Relaxed structures: Im-3m Li(100) on P-3m1 Mg3Sb2(10-11)

13 cells of Li(100) on 4 of Mg3Sb2(10-11), with [03-1] along [01-1-1]; the film is strained by −1.8% and −2.8% in the plane and +4.5% along its normal. The learned potential PET-MAD placed the film on the substrate, for up to three pairs of terminations. DFT then relaxed up to 6 Å on each side of the interface, with the rest of the substrate held and the rest of the film rigid, and the same atoms of each slab alone.

The interface (Li91Mg84Sb56), relaxed in r2SCAN+rVV10:
231
Lattice="-6.8386 8.2143 0 -11.3976 -8.2143 0 0 0 48" pbc="T T F"
Mg -11.401 -6.68 6.706
Mg -13.68 1.535 6.706
Mg -9.121 1.535 6.706
Mg -4.562 1.535 6.706
Sb -13.68 -5.14 7.075
Sb -9.121 -5.14 7.075
Sb -11.401 3.074 7.075
Sb -6.842 3.074 7.075
Sb -13.68 -1.102 7.717
Sb -9.121 -1.102 7.717
Sb -4.562 -1.102 7.717
Sb -6.842 7.113 7.717
Mg -11.398 -3.093 7.76
Mg -6.839 -3.093 7.76
Mg -9.119 5.121 7.76
Mg -4.56 5.121 7.76
Mg -15.961 0.375 8.555
Mg -11.402 0.375 8.555
Mg -6.842 0.375 8.555
Mg -2.283 0.375 8.555
Mg -13.675 -4.879 9.906
Mg -9.116 -4.879 9.906
Mg -11.395 3.335 9.906
Mg -6.836 3.335 9.906
Sb -11.399 -3.334 10.633
Sb -6.84 -3.334 10.633
Sb -9.12 4.881 10.633
Sb -4.561 4.881 10.633
Mg -13.673 -1.218 10.84
Mg -9.114 -1.218 10.84
Mg -4.555 -1.218 10.84
Mg -6.835 6.996 10.84
Sb -15.957 0.794 11.338
Sb -11.398 0.794 11.338
Sb -6.839 0.794 11.338
Sb -2.28 0.794 11.338
Mg -11.398 -5.906 12.009
Mg -13.677 2.308 12.009
Mg -9.118 2.308 12.009
Mg -4.559 2.308 12.009
Mg -11.398 -2.959 13.396
Mg -6.839 -2.959 13.396
Mg -9.118 5.255 13.396
Mg -4.559 5.255 13.396
Sb -13.677 -1.445 14.067
Sb -9.118 -1.445 14.067
Sb -4.559 -1.445 14.067
Sb -6.839 6.769 14.067
Mg -15.957 0.623 14.434
Mg -11.398 0.623 14.434
Mg -6.839 0.623 14.434
Mg -2.28 0.623 14.434
Sb -11.398 -5.523 14.801
Sb -13.677 2.692 14.801
Sb -9.118 2.692 14.801
Sb -4.559 2.692 14.801
Mg -13.677 -4.008 15.472
Mg -9.118 -4.008 15.472
Mg -11.398 4.206 15.472
Mg -6.839 4.206 15.472
Mg -13.677 -1.062 16.858
Mg -9.118 -1.062 16.858
Mg -4.559 -1.062 16.858
Mg -6.839 7.153 16.858
Sb -15.957 0.453 17.529
Sb -11.398 0.453 17.529
Sb -6.839 0.453 17.529
Sb -2.28 0.453 17.529
Mg -11.398 -5.693 17.896
Mg -13.677 2.521 17.896
Mg -9.118 2.521 17.896
Mg -4.559 2.521 17.896
Sb -13.677 -3.625 18.263
Sb -9.118 -3.625 18.263
Sb -11.398 4.589 18.263
Sb -6.839 4.589 18.263
Mg -15.957 -2.111 18.934
Mg -11.398 -2.111 18.934
Mg -6.839 -2.111 18.934
Mg -9.118 6.104 18.934
Mg -15.957 0.836 20.32
Mg -11.398 0.836 20.32
Mg -6.839 0.836 20.32
Mg -2.28 0.836 20.32
Sb -11.398 -5.864 20.991
Sb -13.677 2.35 20.991
Sb -9.118 2.35 20.991
Sb -4.559 2.35 20.991
Mg -13.677 -3.795 21.358
Mg -9.118 -3.796 21.358
Mg -11.398 4.419 21.358
Mg -6.839 4.419 21.358
Sb -15.957 -1.727 21.725
Sb -11.398 -1.727 21.725
Sb -6.839 -1.727 21.725
Sb -9.118 6.487 21.725
Mg -13.677 -0.213 22.396
Mg -9.118 -0.213 22.396
Mg -4.559 -0.213 22.396
Mg -6.839 8.002 22.396
Mg -11.398 -5.48 23.782
Mg -13.677 2.734 23.782
Mg -9.118 2.734 23.782
Mg -4.559 2.734 23.782
Sb -9.124 -3.973 24.444
Sb -11.4 4.229 24.412
Sb -13.677 -3.998 24.552
Sb -6.829 4.217 24.592
Mg -15.968 -1.969 24.949
Mg -11.426 -1.939 24.876
Mg -6.827 -1.933 24.858
Mg -9.09 6.259 24.886
Sb -11.419 -8.057 25.151
Sb -13.695 0.154 25.155
Sb -9.107 0.173 25.154
Sb -4.526 0.163 25.163
Mg -9.139 -6.54 25.825
Mg -11.402 1.667 25.842
Mg -6.807 1.655 25.955
Mg -2.271 1.673 25.995
Mg -9.197 -3.609 27.219
Mg -11.34 4.577 27.166
Mg -13.682 -3.685 27.35
Mg -6.82 4.515 27.455
Sb -6.845 -2.131 27.911
Sb -11.422 -2.032 27.994
Mg -9.022 -0.04 28.011
Sb -9.112 6.072 27.994
Mg -6.884 8.166 28.01
Sb -15.905 -2.092 28.078
Mg -4.522 0.08 28.051
Mg -13.627 0.292 28.052
Sb -9.286 -6.116 28.608
Sb -11.404 2.149 28.636
Sb -6.707 1.995 28.804
Sb -2.28 2.068 28.914
Mg -6.921 -4.581 29.393
Mg -11.449 -4.249 29.807
Li -4.681 -2.351 29.784
Li -13.627 -2.082 29.892
Li -15.757 -0.156 30.046
Li -11.234 -0.151 30.035
Mg -4.603 3.83 29.956
Li -9.191 -2.251 30.123
Li -2.253 -0.451 30.093
Li -6.851 -0.465 30.174
Li -9.157 1.776 30.167
Li -6.328 6.277 30.232
Li -11.389 -6.933 30.6
Mg -8.783 4.717 30.636
Li -4.405 1.03 30.972
Li -8.959 -5.394 31.178
Li -11.526 3.157 31.218
Li -13.418 1.068 31.538
Li -6.821 2.329 31.498
Li -13.555 -5.268 31.689
Li -7.105 -3.188 32.137
Li -11.842 -1.84 32.217
Li -15.142 -2.472 32.295
Li -8.936 -0.057 32.32
Li -3.998 -2.006 32.413
Li -7.691 7.344 32.504
Li -6.517 4.701 32.64
Li -10.797 -4.432 32.712
Li -16.369 0.328 32.745
Li -9.423 3.123 32.897
Li -6.287 -0.656 33.649
Li -4.444 3.146 33.707
Li -11.065 0.874 33.844
Li -3.171 0.415 33.853
Li -8.125 -5.511 33.959
Li -9.406 -2.329 34.027
Li -13.867 -0.446 34.028
Li -11.672 -6.675 34.061
Li -12.013 3.966 34.062
Li -12.997 -3.599 34.185
Li -7.441 2.058 34.268
Li -8.786 5.394 34.262
Li -5.617 6.519 34.483
Li -10.494 -4.506 35.878
Li -7.338 -3.243 35.878
Li -14.878 -2.611 35.878
Li -4.182 -1.979 35.878
Li -11.722 -1.347 35.878
Li -1.025 -0.715 35.878
Li -8.565 -0.083 35.878
Li -16.105 0.548 35.878
Li -5.409 1.18 35.878
Li -12.949 1.812 35.878
Li -2.253 2.444 35.878
Li -9.793 3.076 35.878
Li -6.636 4.34 35.878
Li -11.461 -6.714 37.639
Li -8.304 -5.45 37.639
Li -12.688 -3.555 37.639
Li -9.532 -2.291 37.639
Li -6.376 -1.027 37.639
Li -13.915 -0.395 37.639
Li -3.219 0.237 37.639
Li -10.759 0.869 37.639
Li -7.603 2.132 37.639
Li -4.447 3.396 37.639
Li -11.987 4.028 37.639
Li -8.83 5.292 37.639
Li -5.674 6.555 37.639
Li -10.497 -4.496 39.415
Li -7.34 -3.232 39.415
Li -14.88 -2.601 39.415
Li -4.184 -1.969 39.415
Li -11.724 -1.337 39.415
Li -1.028 -0.705 39.415
Li -8.568 -0.073 39.415
Li -16.108 0.559 39.415
Li -5.411 1.191 39.415
Li -12.951 1.822 39.415
Li -2.255 2.454 39.415
Li -9.795 3.086 39.415
Li -6.639 4.35 39.415
Li -11.464 -6.705 41.334
Li -8.308 -5.442 41.334
Li -12.691 -3.546 41.334
Li -9.535 -2.282 41.334
Li -6.379 -1.019 41.334
Li -13.919 -0.387 41.334
Li -3.223 0.245 41.334
Li -10.763 0.877 41.334
Li -7.606 2.141 41.334
Li -4.45 3.404 41.334
Li -11.99 4.036 41.334
Li -8.834 5.3 41.334
Li -5.678 6.564 41.334

The strained slab of Im-3m Li(100) alone (Li91), relaxed in r2SCAN+rVV10:
91
Lattice="-6.8386 8.2143 0 -11.3976 -8.2143 0 0 0 24" pbc="T T F"
Li -13.914 -0.41 6.549
Li -8.826 5.278 6.546
Li -5.67 6.555 6.545
Li -11.461 -6.732 6.578
Li -8.31 -5.465 6.569
Li -12.687 -3.568 6.564
Li -9.529 -2.3 6.567
Li -6.374 -1.038 6.589
Li -3.219 0.223 6.57
Li -10.76 0.865 6.563
Li -7.605 2.119 6.556
Li -4.448 3.395 6.554
Li -11.998 4.017 6.582
Li -10.49 -4.51 8.482
Li -7.344 -3.258 8.488
Li -14.88 -2.619 8.477
Li -4.16 -1.994 8.481
Li -11.723 -1.355 8.475
Li -8.57 -0.089 8.482
Li -16.095 0.524 8.477
Li -5.411 1.19 8.474
Li -12.951 1.792 8.479
Li -2.263 2.436 8.478
Li -9.777 3.072 8.478
Li -6.634 4.338 8.468
Li -7.864 7.469 8.478
Li -11.456 -6.736 10.239
Li -6.364 -1.04 10.24
Li -11.982 4.008 10.245
Li -8.304 -5.474 10.25
Li -12.686 -3.581 10.254
Li -9.531 -2.307 10.255
Li -13.909 -0.418 10.263
Li -3.217 0.221 10.25
Li -10.758 0.856 10.253
Li -7.597 2.118 10.258
Li -4.446 3.383 10.26
Li -8.818 5.265 10.272
Li -5.664 6.535 10.258
Li -10.491 -4.527 11.998
Li -7.334 -3.264 11.998
Li -14.874 -2.632 11.998
Li -4.178 -2 11.998
Li -11.718 -1.368 11.998
Li -1.022 -0.736 11.998
Li -8.562 -0.104 11.998
Li -16.102 0.528 11.998
Li -5.405 1.16 11.998
Li -12.945 1.791 11.998
Li -2.249 2.423 11.998
Li -9.789 3.055 11.998
Li -6.633 4.319 11.998
Li -11.457 -6.735 13.759
Li -8.301 -5.471 13.759
Li -12.684 -3.575 13.759
Li -9.528 -2.312 13.759
Li -6.372 -1.048 13.759
Li -13.912 -0.416 13.759
Li -3.216 0.216 13.759
Li -10.756 0.848 13.759
Li -7.599 2.112 13.759
Li -4.443 3.375 13.759
Li -11.983 4.007 13.759
Li -8.827 5.271 13.759
Li -5.671 6.535 13.759
Li -10.493 -4.517 15.535
Li -7.337 -3.253 15.535
Li -14.877 -2.621 15.535
Li -4.181 -1.99 15.535
Li -11.72 -1.358 15.535
Li -1.024 -0.726 15.535
Li -8.564 -0.094 15.535
Li -16.104 0.538 15.535
Li -5.408 1.17 15.535
Li -12.948 1.802 15.535
Li -2.252 2.434 15.535
Li -9.792 3.065 15.535
Li -6.635 4.329 15.535
Li -11.46 -6.726 17.454
Li -8.304 -5.463 17.454
Li -12.688 -3.567 17.454
Li -9.532 -2.303 17.454
Li -6.375 -1.039 17.454
Li -13.915 -0.408 17.454
Li -3.219 0.224 17.454
Li -10.759 0.856 17.454
Li -7.603 2.12 17.454
Li -4.446 3.384 17.454
Li -11.986 4.015 17.454
Li -8.83 5.279 17.454
Li -5.674 6.543 17.454
